Relaxed point defects in SbVO5 (P212121)

Each is one defect in a periodic cell, named by the atoms that it adds and removes. Nearby atoms may have rearranged, and its site needn't be the most stable one. Unless it was free, the lattice is the bulk crystal's, which may come from another functional.

One O vacancy (O59Sb12V12), relaxed in r2SCAN:
83
Lattice="0 -8.999 5.0294 9.4852 8.999 0 0 17.998 5.0294" pbc="T T T"
O 4.909 5.909 0.446
O 7.53 6.615 1.077
O 1.918 2.118 1.459
V 0.251 1.901 1.812
O 2.8 8.484 1.818
Sb 6.199 5.371 1.871
O 4.684 10.471 1.872
O 4.574 1.422 1.976
O 0.673 -2.442 2.125
O 0.735 6.734 2.136
O 0.07 0.282 2.331
O 4.803 4.184 2.676
O 4.837 13.165 2.699
O 5.453 6.871 2.891
O 9.252 12.027 2.993
Sb 1.434 -0.932 3.164
V 4.995 2.561 3.178
V 4.992 11.53 3.164
O 7.443 5.091 3.341
Sb 1.557 8.143 3.292
O 7.429 14.084 3.401
O 6.639 2.36 3.612
O 6.617 11.299 3.661
O 2.746 -2.178 3.998
O 2.849 6.726 3.956
O 2.768 15.804 3.96
V 4.421 -1.956 4.309
O 1.946 0.58 4.258
V 4.498 6.969 4.311
V 4.43 16.024 4.311
Sb 8.012 3.594 4.408
O 3.83 11.254 4.395
Sb 7.973 12.544 4.431
Sb 7.914 21.545 4.384
O 3.963 2.384 4.525
O 0.118 -1.44 4.566
O 0.153 7.548 4.638
O 0.141 16.521 4.597
O 4.595 -0.331 4.806
O 4.615 8.587 4.837
O 4.599 17.638 4.848
O 9.39 4.819 5.247
O 9.355 13.761 5.23
O 9.309 22.736 5.235
O 8.801 2.084 5.422
O 8.62 20.004 5.422
O 4.976 5.834 5.488
Sb 3.138 9.767 5.549
O 8.784 11.062 5.473
O 4.887 14.862 5.467
Sb 3.255 0.911 5.64
Sb 3.231 18.864 5.655
V 9.232 6.441 5.794
V 9.165 15.377 5.773
V 9.184 24.359 5.759
O 6.82 3.85 5.91
O 6.737 12.826 5.896
O 6.699 21.825 5.861
O 7.498 15.603 6.116
O 7.574 6.639 6.176
O 1.755 11.036 6.27
O 1.962 2.18 6.511
O 2.6 8.297 6.7
V 0.139 10.854 6.806
O 2.698 17.364 6.754
V 0.291 1.979 6.87
Sb 6.234 5.374 6.939
O 4.403 10.426 6.938
Sb 6.16 14.363 6.908
O 0.614 6.527 7.199
O 0.01 9.255 7.39
O 0.166 0.427 7.55
O 4.751 13.151 7.684
O 5.401 6.868 7.94
O 5.352 15.86 7.915
O 9.284 12.125 8.032
O 9.266 21.038 7.985
Sb 1.409 8.04 8.201
V 4.92 11.519 8.155
O 7.357 14.091 8.406
O 6.587 11.322 8.538
O 1.973 9.566 9.238
O 3.977 11.331 9.565
